Relaxed surfaces of Mg7S8Cd3Se2 (P3m1)

Miller indices refer to the conventional cell with roughly a = 4.1 Å, c = 33.1 Å. A slab's termination, or an adsorbate's site, needn't be the most stable one. Unless it was free, the lattice is the bulk crystal's, which may come from another functional.

A (10-10) slab (9 Cd, 21 Mg, 24 S and 6 Se atoms), relaxed in r2SCAN with the first 20 atoms held:
60
Lattice="4.1043 0 0 0 33.0865 0 0 0 22.6737" pbc="T T F"
S 2.052 2.447 10.744
Mg 2.052 6.344 10.744
S 2.052 8.798 10.744
Mg 2.052 12.696 10.744
S 2.052 15.15 10.744
Mg 2.052 19.043 10.744
S 2.052 21.502 10.744
Cd 2.052 26.1 10.744
Se 2.052 28.75 10.744
Mg 2.052 33.079 10.744
Mg 0 3.169 11.929
S 0 5.623 11.929
Mg 0 9.52 11.929
S 0 11.974 11.929
Mg 0 15.872 11.929
S 0 18.326 11.929
Cd 0 22.379 11.929
Se 0 25.038 11.929
Cd 0 29.818 11.929
S 0 32.365 11.929
Se 0 28.953 6.705
S 0 21.696 7.03
S 0 2.452 7.223
S 0 8.887 7.204
S 0 15.29 7.212
Cd 0 26.55 7.502
Mg 0 0.184 7.713
Mg 0 6.623 7.68
Mg 0 13.024 7.69
Mg 0 19.458 7.689
Se 2.052 25.149 8.24
Cd 2.052 29.589 8.2
Mg 2.052 3.103 8.326
Mg 2.052 9.5 8.334
Mg 2.052 15.899 8.341
Cd 2.052 22.385 8.281
S 2.052 5.591 8.398
S 2.052 11.985 8.393
S 2.052 18.397 8.38
S 2.052 32.225 8.432
S 0 2.428 14.276
Mg 0 6.319 14.34
S 0 8.797 14.276
Mg 0 12.688 14.341
S 0 15.17 14.279
Mg 0 19.119 14.335
Mg 0 33.03 14.342
S 0 21.63 14.367
Se 0 28.682 14.381
Cd 0 25.914 14.471
Mg 2.052 3.453 15.002
Mg 2.052 9.82 14.999
Mg 2.052 16.223 14.969
Cd 2.052 22.876 15.062
Cd 2.052 30.087 15.067
S 2.052 18.488 15.443
S 2.052 5.715 15.476
S 2.052 12.083 15.474
S 2.052 32.454 15.492
Se 2.052 25.245 15.947

A (21-30) slab (24 Cd, 56 Mg, 64 S and 16 Se atoms), relaxed in r2SCAN with the first 60 atoms held:
160
Lattice="10.859 0 0 0 33.0865 0 0 0 24.232" pbc="T T F"
Mg 5.429 3.169 10.325
S 5.429 5.623 10.325
Mg 5.429 9.52 10.325
S 5.429 11.974 10.325
Mg 5.429 15.872 10.325
S 5.429 18.326 10.325
Cd 5.429 22.379 10.325
Se 5.429 25.038 10.325
Cd 5.429 29.818 10.325
S 5.429 32.365 10.325
S 10.083 2.447 11.22
Mg 10.083 6.344 11.22
S 10.083 8.798 11.22
Mg 10.083 12.696 11.22
S 10.083 15.15 11.22
Mg 10.083 19.043 11.22
S 10.083 21.502 11.22
Cd 10.083 26.1 11.22
Se 10.083 28.75 11.22
Mg 10.083 33.079 11.22
Mg 1.551 3.169 11.668
S 1.551 5.623 11.668
Mg 1.551 9.52 11.668
S 1.551 11.974 11.668
Mg 1.551 15.872 11.668
S 1.551 18.326 11.668
Cd 1.551 22.379 11.668
Se 1.551 25.038 11.668
Cd 1.551 29.818 11.668
S 1.551 32.365 11.668
S 6.205 2.447 12.564
Mg 6.205 6.344 12.564
S 6.205 8.798 12.564
Mg 6.205 12.696 12.564
S 6.205 15.15 12.564
Mg 6.205 19.043 12.564
S 6.205 21.502 12.564
Cd 6.205 26.1 12.564
Se 6.205 28.75 12.564
Mg 6.205 33.079 12.564
Mg 8.532 3.169 13.012
S 8.532 5.623 13.012
Mg 8.532 9.52 13.012
S 8.532 11.974 13.012
Mg 8.532 15.872 13.012
S 8.532 18.326 13.012
Cd 8.532 22.379 13.012
Se 8.532 25.038 13.012
Cd 8.532 29.818 13.012
S 8.532 32.365 13.012
S 2.327 2.447 13.907
Mg 2.327 6.344 13.907
S 2.327 8.798 13.907
Mg 2.327 12.696 13.907
S 2.327 15.15 13.907
Mg 2.327 19.043 13.907
S 2.327 21.502 13.907
Cd 2.327 26.1 13.907
Se 2.327 28.75 13.907
Mg 2.327 33.079 13.907
Se 10.712 28.852 6.724
S 10.748 21.683 7.044
S 10.774 2.458 7.225
S 10.781 8.856 7.204
S 10.778 15.24 7.213
Se 2.561 25.204 7.248
Cd 0.31 26.425 7.461
Mg 0.206 0.186 7.715
S 2.402 5.645 7.659
Mg 0.242 6.589 7.679
S 2.406 12.03 7.657
Mg 0.244 12.974 7.691
S 2.386 18.435 7.674
Mg 0.256 19.444 7.708
S 2.377 32.347 7.65
Cd 1.867 22.816 7.93
Cd 1.854 29.956 7.867
Mg 1.93 3.372 8.036
Mg 1.935 9.76 8.033
Mg 1.92 16.162 8.047
Se 6.746 28.914 8.208
S 6.856 21.64 8.396
S 6.919 8.876 8.53
S 6.927 15.239 8.537
S 6.93 2.484 8.55
Se 9.314 25.155 8.823
Cd 9.205 29.541 8.793
Mg 7.119 6.602 8.947
Cd 9.182 22.373 8.904
Cd 7.074 26.488 8.915
Mg 7.167 0.206 8.958
Mg 9.214 3.132 8.956
S 9.314 5.609 9.004
Mg 9.216 9.49 8.954
S 9.319 11.969 9.002
Mg 7.125 12.963 8.957
Mg 9.215 15.887 8.956
S 9.316 18.387 8.984
Mg 7.114 19.383 8.979
S 9.32 32.21 9.029
Cd 3.059 26.006 9.696
S 3.063 21.599 9.808
Se 3.067 28.713 9.798
Mg 3.101 33.04 9.847
S 3.101 2.419 9.93
Mg 3.108 6.335 9.863
S 3.1 8.792 9.925
Mg 3.111 12.701 9.867
S 3.098 15.16 9.919
Mg 3.112 19.11 9.87
S 4.655 5.615 14.304
S 4.658 11.976 14.31
S 4.666 18.366 14.33
S 4.656 32.262 14.298
Mg 4.648 3.162 14.366
Mg 4.645 9.519 14.366
Mg 4.644 15.895 14.366
Cd 4.658 22.41 14.422
Se 4.715 25.123 14.499
Cd 4.701 29.671 14.565
S 9.301 2.409 15.227
S 9.297 8.788 15.23
S 9.291 15.149 15.231
Cd 0.671 22.819 15.245
Mg 0.63 3.42 15.284
Mg 9.398 6.311 15.279
Mg 0.636 9.776 15.283
Mg 9.399 12.67 15.28
Mg 0.622 16.148 15.263
Mg 9.414 19.126 15.27
S 9.31 21.645 15.331
Cd 0.577 30.033 15.323
Mg 9.395 33.007 15.285
Cd 9.418 25.86 15.427
Se 9.257 28.657 15.361
S 0.834 5.694 15.699
S 0.835 12.051 15.7
S 0.826 18.422 15.686
S 0.84 32.407 15.701
Se 1.007 25.216 16.024
Mg 5.814 0.183 16.169
Mg 5.818 6.573 16.201
Mg 5.828 12.955 16.196
Mg 5.841 19.403 16.194
Mg 7.515 3.398 16.548
Mg 7.511 16.192 16.521
Cd 5.895 26.402 16.459
S 5.353 2.456 16.562
S 5.345 8.842 16.577
Mg 7.51 9.776 16.552
S 5.359 15.227 16.571
Cd 7.45 22.817 16.63
S 5.298 21.65 16.727
Cd 7.449 29.979 16.694
S 7.831 5.666 17.024
S 7.834 12.04 17.03
S 7.84 18.461 16.997
Se 5.179 28.831 17.009
S 7.824 32.37 17.024
Se 7.905 25.195 17.493

A (11-21) slab (15 Cd, 35 Mg, 40 S and 10 Se atoms), relaxed in r2SCAN with the first 38 atoms held:
100
Lattice="7.1089 0 0 3.5544 33.1501 0 0 0 24.4571" pbc="T T F"
Mg 7.109 12.417 10.293
S 7.109 14.867 10.445
Mg 2.37 15.588 10.489
S 2.37 18.037 10.641
Mg 7.109 18.752 10.686
S 7.109 21.207 10.838
Cd 2.37 22.082 10.892
Se 9.478 24.736 11.057
Cd 7.109 25.796 11.122
Se 7.109 28.441 11.286
Cd 9.478 29.507 11.353
S 9.478 32.049 11.51
Mg 7.109 32.761 11.554
S 3.554 2.061 11.706
Mg 5.924 2.782 11.751
S 5.924 5.231 11.903
Mg 3.554 5.951 11.948
S 3.554 8.4 12.1
Mg 5.924 9.121 12.144
S 5.924 11.57 12.296
Mg 3.554 12.29 12.341
S 3.554 14.74 12.493
Mg 5.924 15.461 12.537
S 5.924 17.91 12.689
Mg 3.554 18.625 12.734
S 3.554 21.08 12.886
Cd 5.924 21.955 12.94
Se 5.924 24.609 13.105
Cd 3.554 25.669 13.171
Se 3.554 28.314 13.335
Cd 5.924 29.38 13.401
S 5.924 31.922 13.558
Mg 3.554 32.634 13.603
S 7.109 1.934 13.755
Mg 2.37 2.655 13.799
S 2.37 5.104 13.951
Mg 7.109 5.824 13.996
S 7.109 8.273 14.148
Se 6.902 28.86 6.629
Cd 9.005 29.947 7.352
S 9.606 32.34 7.416
S 3.482 2.265 7.627
S 5.989 5.446 7.817
Mg 7.408 33.087 7.901
S 3.491 8.653 8.015
Mg 5.633 3.121 8.088
S 5.992 11.843 8.227
Mg 3.856 6.338 8.289
S 3.469 15.017 8.415
Mg 5.627 9.533 8.497
S 5.982 18.222 8.622
Mg 3.847 12.713 8.692
S 3.47 21.47 8.717
Se 6.131 25.027 8.762
Mg 5.602 15.916 8.866
Cd 6.041 29.439 8.935
Mg 3.875 19.167 9.091
Se 3.494 28.642 9.118
Cd 5.582 22.585 9.3
Cd 3.889 26.105 9.37
S 5.957 32.039 9.539
Mg 3.617 32.804 9.482
S 7.122 2.13 9.725
Mg 2.365 2.857 9.671
S 2.367 5.32 9.903
Mg 7.113 6.028 9.868
S 7.111 8.49 10.098
Mg 2.363 9.216 10.073
S 2.36 11.676 10.298
Mg 2.364 8.986 14.207
S 2.362 11.457 14.309
Mg 7.109 12.17 14.402
S 7.116 14.652 14.517
Mg 2.38 15.349 14.607
S 2.395 17.84 14.747
Mg 7.115 18.472 14.794
S 7.139 20.953 14.944
Cd 2.408 21.792 15.014
Cd 9.023 29.383 15.062
Se 9.272 24.51 15.159
Mg 7.436 32.762 15.237
Mg 5.619 2.809 15.438
Cd 6.878 25.765 15.355
Mg 3.855 5.966 15.646
S 9.537 31.733 15.569
S 3.492 1.857 15.803
Mg 5.623 9.127 15.844
Se 6.799 28.322 15.752
S 6.001 5.054 16.009
Mg 3.848 12.291 16.022
S 3.475 8.22 16.213
Mg 5.609 15.488 16.222
S 5.997 11.388 16.398
Mg 3.883 18.767 16.425
S 3.479 14.548 16.599
Cd 5.804 21.96 16.747
S 5.98 17.753 16.797
Cd 3.902 24.58 16.896
S 3.537 21.041 17.145
Se 6.221 24.386 17.677
